Relaxed structures from a DFT study of the aqueous equilibrium [In(NH2OH)2(H2O)4]³⁺ + NH2OH ⇌ [In(NH2OH)3(H2O)3]³⁺ + H2O; ligand, in any protonation state: hydroxylamine

They can include metastable forms and fragments. Learned potentials proposed many of the starting structures.

A dissolved species (15 H, 1 In, 3 N and 6 O atoms, charge +3, singlet), relaxed in B3LYP-D4 in a continuum of water:
25
pbc="F F F"
In -0.705 -0.359 -0.081
N 1.546 0.442 -1.937
O 0.274 0.878 -1.574
H 1.909 -0.244 -1.242
H 1.527 -0.009 -2.865
N 0.2 2.369 0.868
O -0.216 1.15 1.4
H -0.541 3.08 0.963
H 0.435 2.266 -0.142
N 1.839 -0.871 1.48
O 1.219 -1.293 0.306
H 2.843 -0.704 1.312
H 1.751 -1.587 2.218
O -1.851 -1.4 1.507
O -2.64 0.467 -0.773
O -1.137 -2.116 -1.374
H -0.361 -2.674 -1.561
H -3.242 0.743 -0.059
H -1.688 -1.07 2.408
H 1.408 0.012 1.826
H 2.196 1.242 -1.984
H -2.562 1.232 -1.37
H 1.036 2.708 1.368
H -1.53 -1.902 -2.239
H -1.71 -2.363 1.543

A dissolved species (17 H, 1 In, 3 N and 7 O atoms, charge +3, singlet), relaxed in B3LYP-D4 in a continuum of water:
28
pbc="F F F"
In -0.28 -0.14 -0.177
N -0.511 -0.988 2.706
O -1.134 -1.181 1.474
H -1.164 -0.559 3.378
H 0.32 -0.36 2.582
N 1.495 1.835 1.593
O 1.272 0.496 1.31
H 0.674 2.404 1.307
H 1.657 1.967 2.603
N 1.002 0.017 -2.89
O 0.347 0.821 -1.964
H 0.339 -0.565 -3.425
H 1.679 -0.615 -2.423
O -0.776 -1.995 -1.492
O -0.93 2.08 0.327
O -2.521 -0.014 -0.866
O 1.728 -1.382 -0.508
H -0.196 -1.891 3.092
H 2.326 2.182 1.089
H 1.515 0.616 -3.554
H -0.488 -2.86 -1.154
H -1.739 -2.061 -1.606
H -1.071 2.633 -0.46
H -1.76 2.127 0.832
H -3.136 0.06 -0.117
H -2.7 0.763 -1.421
H 1.716 -2.348 -0.407
H 2.337 -1.042 0.171

A dissolved species (15 H, 1 In, 3 N and 6 O atoms, charge +3, singlet), relaxed in B3LYP-D4 in a continuum of water:
25
pbc="F F F"
In -0.321 -0.119 -0.413
N 1.899 -1.337 1.315
O 1.467 -1.254 0
H 2.404 -0.485 1.607
H 2.542 -2.138 1.415
N -2.592 1.833 0.08
O -2.146 0.881 -0.829
H -3.136 2.554 -0.419
H -3.203 1.411 0.797
N 2.147 0.477 -2.047
O 0.774 0.718 -2.051
H 2.398 -0.196 -1.291
H 2.669 1.354 -1.895
O -1.025 -1.044 1.539
O 0.172 1.629 0.965
O -1.143 -1.838 -1.578
H 1.103 -1.478 1.962
H -1.806 2.302 0.567
H 2.441 0.081 -2.952
H -1.57 -1.842 1.43
H -1.524 -0.455 2.132
H 0.39 1.415 1.889
H 0.885 2.207 0.643
H -0.724 -2.696 -1.386
H -2.102 -1.979 -1.481

A dissolved species (15 H, 1 In, 3 N and 6 O atoms, charge +3, singlet), relaxed in B3LYP-D4 in a continuum of water:
25
pbc="F F F"
In -0.702 -0.367 -0.085
N 1.552 0.44 -1.938
O 0.274 0.867 -1.582
H 1.915 -0.245 -1.24
H 1.541 -0.011 -2.866
N 0.177 2.372 0.859
O -0.218 1.148 1.395
H -0.577 3.071 0.949
H 0.416 2.271 -0.15
N 1.843 -0.856 1.481
O 1.225 -1.29 0.31
H 2.847 -0.688 1.312
H 1.757 -1.567 2.224
O -1.855 -1.396 1.506
O -2.626 0.487 -0.784
O -1.16 -2.12 -1.369
H -0.437 -2.77 -1.427
H -3.235 0.749 -0.071
H -1.654 -1.095 2.41
H 1.409 0.029 1.819
H 2.197 1.244 -1.979
H -2.535 1.266 -1.361
H 1.005 2.729 1.36
H -1.401 -1.903 -2.287
H -1.759 -2.365 1.516

A dissolved species with 12 outer waters (39 H, 1 In, 3 N and 18 O atoms, charge +3, singlet), relaxed in B3LYP-D4 in a continuum of water:
61
pbc="F F F"
In -0.731 -0.296 0.07
N 0.951 0.307 -2.38
O -0.208 0.792 -1.762
H 1.584 -0.089 -1.659
H 0.693 -0.437 -3.056
N -0.076 2.691 0.702
O -0.261 1.452 1.312
H -0.118 3.427 1.42
H -0.814 2.888 0.01
N 2.042 -0.256 1.335
O 1.408 -0.796 0.217
H 3.047 -0.137 1.147
H 1.896 -0.893 2.153
O -1.285 -1.264 1.972
O -2.845 0.067 -0.339
O -0.954 -2.226 -0.987
H -0.184 -2.821 -0.765
H -3.312 0.752 0.23
H -1.693 -0.576 2.563
H 1.624 0.665 1.565
H 1.441 1.096 -2.857
H -2.999 0.273 -1.294
H 0.869 2.733 0.229
H -0.92 -2.106 -1.976
H -0.48 -1.601 2.46
O -0.592 3.379 -2.758
H -0.562 2.506 -2.305
H -0.791 4.024 -2.062
O 0.973 -2.087 3.158
H 1.013 -2.038 4.125
H 1.151 -3.037 2.916
O 2.048 2.803 -3.106
H 1.162 3.239 -3.132
H 2.568 3.168 -3.838
O 2.46 2.587 -0.386
H 2.447 2.748 -1.358
H 3.06 3.256 -0.023
O 1.308 -3.454 -0.247
H 1.575 -2.526 -0.037
H 1.878 -3.75 -0.997
O 1.355 -4.58 2.222
H 1.398 -4.284 1.277
H 2.224 -4.967 2.41
O -2.168 0.979 3.171
H -1.418 1.369 2.661
H -2.048 1.228 4.118
O -2.58 0.374 -3.042
H -2.925 1.096 -3.589
H -1.684 0.663 -2.743
O 2.831 -4.359 -2.351
H 2.554 -3.989 -3.204
H 3.774 -4.14 -2.286
O -4.043 1.697 1.343
H -3.451 1.528 2.119
H -3.952 2.643 1.152
O -0.779 -1.688 -3.622
H -0.857 -2.389 -4.287
H -1.557 -1.105 -3.742
O -1.946 1.604 5.841
H -1.978 2.555 6.033
H -1.122 1.3 6.256

A dissolved species with 12 outer waters (41 H, 1 In, 3 N and 19 O atoms, charge +3, singlet), relaxed in B3LYP-D4 in a continuum of water:
64
pbc="F F F"
In 0.284 -0.2 -0.269
N 0.329 -1.237 2.566
O -0.527 -1.11 1.469
H 0.31 -0.345 3.113
H 1.29 -1.441 2.242
N 1.446 2.287 1.342
O 1.74 0.993 0.919
H 0.574 2.59 0.863
H 1.258 2.288 2.358
N 0.745 -0.096 -3.272
O 1.182 0.489 -2.083
H -0.181 0.31 -3.55
H 0.627 -1.117 -3.13
O 0.245 -2.208 -1.524
O -0.793 1.846 -0.001
O -1.868 -0.504 -1.107
O 2.23 -1.501 0.415
H -0.022 -2.033 3.148
H 2.225 2.923 1.082
H 1.441 0.071 -4.011
H 0.954 -2.874 -1.374
H -0.608 -2.701 -1.489
H -1.027 2.417 -0.775
H -1.512 1.884 0.682
H -2.576 -0.281 -0.453
H -1.995 0.085 -1.894
H 2.364 -2.387 0.009
H 3.067 -1.016 0.285
O 3.555 3.446 -0.208
H 4.21 4.157 -0.134
H 4.065 2.609 -0.215
O 1.683 3.156 -2.317
H 2.314 3.373 -1.597
H 1.56 2.178 -2.248
O 2.307 -3.904 -0.896
H 3.009 -4.102 -1.536
H 2.131 -4.737 -0.431
O 4.232 0.659 0.129
H 4.818 0.601 0.898
H 3.324 0.844 0.501
O -1.046 -3.413 3.761
H -0.604 -4.276 3.731
H -1.699 -3.435 3.029
O -2.644 -2.734 1.518
H -1.835 -2.157 1.474
H -2.648 -3.183 0.649
O -0.157 1.344 3.564
H -0.318 1.498 4.507
H -1.026 1.485 3.121
O -2.484 1.715 2.071
H -3.083 2.444 2.292
H -3.059 0.973 1.754
O -2.29 -3.238 -1.275
H -2.756 -3.683 -1.999
H -2.466 -2.279 -1.387
O -0.991 3.405 -2.186
H -0.002 3.502 -2.243
H -1.368 4.297 -2.196
O -1.793 1.074 -3.307
H -1.61 2.003 -3.02
H -2.453 1.124 -4.014
O -3.779 -0.325 0.852
H -3.577 -1.243 1.162
H -4.724 -0.309 0.635
